Relaxed structures: Pm-3m ZrIr3(111) on R-3m Bi3Se4(0001)

4 cells of ZrIr3(111) on 7 of Bi3Se4(0001), with [01-1] along [41-50]; the film is strained by +2.7% and +2.7% in the plane and −1.1% along its normal. The learned potential PET-MAD placed the film on the substrate, for up to three pairs of terminations. DFT then relaxed up to 6 Å on each side of the interface, with the rest of the substrate held and the rest of the film rigid, and the same atoms of each slab alone.

The interface (21 Bi, 72 Ir, 28 Se and 24 Zr atoms), relaxed in r2SCAN+rVV10:
145
Lattice="-2.1635 11.242 0 -8.6541 -7.4947 0 0 0 38.4" pbc="T T F"
Se -6.493 -3.745 7.3
Se -8.656 0.002 7.3
Se -4.329 0.002 7.3
Se -0.002 0.002 7.3
Se -6.493 3.749 7.3
Se -2.166 3.749 7.3
Se -4.329 7.497 7.3
Bi -8.653 -4.996 8.693
Bi -6.49 -1.249 8.693
Bi -2.163 -1.249 8.693
Bi -8.653 2.499 8.693
Bi -4.326 2.499 8.693
Bi -6.49 6.246 8.693
Bi -2.163 6.246 8.693
Se -8.655 -2.497 10.678
Se -4.328 -2.497 10.678
Se -6.492 1.25 10.678
Se -2.164 1.25 10.678
Se -8.655 4.998 10.678
Se -4.328 4.998 10.678
Se -2.164 8.745 10.678
Bi -6.491 -3.747 12.309
Bi -8.654 0 12.309
Bi -4.327 0 12.309
Bi 0 0 12.309
Bi -6.491 3.747 12.309
Bi -2.163 3.747 12.309
Bi -4.327 7.495 12.309
Se -8.556 -5.008 13.798
Se -8.673 2.543 13.831
Se -4.308 2.504 13.821
Se -2.111 6.192 13.795
Se -6.441 6.258 13.848
Se -2.212 -1.272 13.872
Se -6.59 -1.291 13.971
Bi -8.801 -2.675 15.865
Bi -8.64 5.321 15.874
Bi -4.495 -2.089 15.969
Se -8.884 -6.281 17.039
Se -9.851 -0.468 17.062
Bi -3.552 5.529 17.104
Se -6.532 -3.573 17.47
Bi -3.471 0.609 17.634
Bi -8.645 2.362 17.724
Bi -3.192 9.662 17.726
Se -6.614 4.555 17.931
Se -5.335 7.523 17.929
Se -6.596 -0.109 18.228
Se -1.878 3.577 18.292
Zr -8.644 -6.195 19.849
Ir -3.268 5.065 19.822
Ir -6.574 -4.246 19.926
Zr -9.793 -0.565 19.891
Ir -2.24 -0.502 19.926
Ir -4.905 0.385 19.931
Ir -8.151 4.121 19.906
Ir -5.955 6.002 19.9
Ir -3.826 7.819 19.933
Zr -4.408 -2.387 19.968
Ir -7.117 -1.553 20.048
Ir -7.616 1.302 19.967
Ir -2.775 2.17 19.992
Ir -10.268 2.253 19.954
Zr -5.441 3.169 19.963
Ir -9.122 -3.343 20.069
Ir -1.595 0.996 22.141
Ir -9.772 3.842 22.141
Ir -4.901 4.73 22.116
Zr -7.606 5.692 22.149
Ir -2.734 6.626 22.121
Ir -5.469 7.569 22.141
Ir -8.137 -4.678 22.166
Ir -5.95 -2.754 22.18
Ir -8.731 -1.759 22.196
Ir -3.83 -0.894 22.16
Zr -6.531 0.039 22.236
Ir -9.24 0.973 22.161
Ir -4.38 1.947 22.175
Ir -7.046 2.871 22.154
Zr -2.2 3.812 22.2
Zr -3.285 9.418 22.163
Ir -7.051 -5.869 24.412
Ir -4.893 -4.011 24.408
Zr -7.605 -3.061 24.432
Ir -2.728 -2.125 24.41
Ir -5.436 -1.194 24.426
Ir -0.573 -0.251 24.407
Ir -8.15 -0.25 24.432
Zr -3.266 0.69 24.424
Ir -5.978 1.636 24.42
Zr -8.689 2.566 24.422
Ir -1.108 2.563 24.411
Ir -3.824 3.496 24.415
Ir -6.521 4.442 24.4
Ir -1.657 5.373 24.419
Zr -4.353 6.304 24.417
Ir -2.2 8.184 24.406
Zr -8.681 -6.177 26.66
Ir -6.518 -4.303 26.66
Ir -9.222 -3.367 26.66
Zr -4.354 -2.43 26.66
Ir -7.059 -1.493 26.66
Zr -9.763 -0.556 26.66
Ir -2.191 -0.556 26.66
Ir -4.895 0.381 26.66
Ir -7.6 1.318 26.66
Ir -10.304 2.254 26.66
Ir -2.732 2.254 26.66
Zr -5.436 3.191 26.66
Ir -8.14 4.128 26.66
Ir -3.272 5.065 26.66
Ir -5.977 6.002 26.66
Ir -3.813 7.875 26.66
Ir -8.138 -4.601 28.922
Ir -5.987 -2.743 28.922
Ir -8.674 -1.814 28.923
Ir -3.811 -0.854 28.922
Zr -6.523 0.067 28.938
Ir -9.219 1.02 28.922
Ir -1.66 1.004 28.922
Ir -4.347 1.933 28.923
Ir -7.068 2.878 28.922
Ir -9.756 3.807 28.923
Zr -2.196 3.814 28.938
Ir -4.892 4.767 28.922
Zr -7.605 5.688 28.938
Ir -2.741 6.625 28.922
Ir -5.429 7.554 28.923
Zr -3.278 9.435 28.938
Ir -7.063 -5.866 31.1
Ir -4.891 -3.993 31.1
Zr -7.596 -3.051 31.09
Ir -2.736 -2.119 31.1
Ir -5.432 -1.18 31.101
Ir -8.145 -0.245 31.1
Ir -0.564 -0.246 31.1
Zr -3.269 0.696 31.09
Ir -5.973 1.628 31.1
Zr -8.678 2.57 31.09
Ir -1.105 2.567 31.101
Ir -3.818 3.502 31.1
Ir -6.513 4.441 31.101
Ir -1.646 5.375 31.1
Zr -4.351 6.317 31.09
Ir -2.186 8.189 31.101

The strained slab of Pm-3m ZrIr3(111) alone (72 Ir and 24 Zr atoms), relaxed in r2SCAN+rVV10:
96
Lattice="-2.1635 11.242 0 -8.6541 -7.4947 0 0 0 25.6" pbc="T T F"
Zr -8.683 -6.197 7.21
Zr -4.356 -2.45 7.21
Zr -9.765 -0.576 7.21
Zr -5.438 3.172 7.21
Ir -6.499 -4.348 7.276
Ir -9.254 -3.393 7.276
Ir -7.063 -1.521 7.283
Ir -2.172 -0.601 7.276
Ir -4.927 0.355 7.276
Ir -7.58 1.273 7.276
Ir -10.336 2.228 7.276
Ir -2.736 2.226 7.283
Ir -8.145 4.1 7.283
Ir -3.253 5.02 7.276
Ir -6.009 5.976 7.276
Ir -3.818 7.847 7.283
Ir -8.156 -4.677 9.415
Ir -5.938 -2.765 9.415
Ir -8.717 -1.803 9.415
Ir -3.829 -0.929 9.415
Ir -9.238 0.944 9.415
Ir -1.611 0.982 9.415
Ir -4.389 1.944 9.415
Ir -7.02 2.856 9.415
Ir -9.798 3.818 9.415
Ir -4.911 4.692 9.415
Ir -2.693 6.603 9.415
Ir -5.471 7.565 9.415
Zr -6.523 0.038 9.45
Zr -2.196 3.785 9.45
Zr -7.605 5.659 9.45
Zr -3.278 9.406 9.45
Ir -7.068 -5.89 11.679
Ir -4.897 -4.012 11.68
Zr -7.602 -3.077 11.684
Ir -2.741 -2.143 11.679
Ir -5.435 -1.209 11.679
Ir -8.15 -0.269 11.679
Ir -0.57 -0.264 11.68
Zr -3.275 0.671 11.684
Ir -5.978 1.609 11.68
Zr -8.684 2.544 11.684
Ir -1.108 2.538 11.679
Ir -3.823 3.478 11.679
Ir -6.517 4.412 11.679
Ir -1.651 5.357 11.68
Zr -4.357 6.292 11.684
Ir -2.19 8.159 11.679
Zr -8.683 -6.199 13.923
Ir -6.52 -4.325 13.923
Ir -9.224 -3.388 13.923
Zr -4.356 -2.451 13.923
Ir -7.061 -1.515 13.923
Zr -9.765 -0.578 13.923
Ir -2.193 -0.578 13.923
Ir -4.897 0.359 13.923
Ir -7.602 1.296 13.923
Ir -10.306 2.233 13.923
Ir -2.734 2.233 13.923
Zr -5.438 3.17 13.923
Ir -8.143 4.106 13.923
Ir -3.275 5.043 13.923
Ir -5.979 5.98 13.923
Ir -3.816 7.854 13.923
Ir -8.14 -4.623 16.186
Ir -5.989 -2.765 16.186
Ir -8.676 -1.836 16.186
Ir -3.813 -0.875 16.186
Zr -6.525 0.045 16.202
Ir -9.221 0.998 16.186
Ir -1.662 0.983 16.186
Ir -4.349 1.911 16.186
Ir -7.07 2.856 16.186
Ir -9.758 3.785 16.186
Zr -2.198 3.792 16.202
Ir -4.894 4.746 16.186
Zr -7.607 5.666 16.202
Ir -2.743 6.604 16.186
Ir -5.431 7.532 16.186
Zr -3.28 9.413 16.202
Ir -7.065 -5.888 18.363
Ir -4.893 -4.015 18.363
Zr -7.598 -3.073 18.353
Ir -2.738 -2.141 18.363
Ir -5.434 -1.201 18.364
Ir -8.147 -0.267 18.363
Ir -0.566 -0.268 18.363
Zr -3.271 0.675 18.353
Ir -5.975 1.606 18.363
Zr -8.68 2.548 18.353
Ir -1.107 2.546 18.364
Ir -3.82 3.48 18.363
Ir -6.515 4.42 18.364
Ir -1.648 5.353 18.363
Zr -4.353 6.296 18.353
Ir -2.188 8.167 18.364
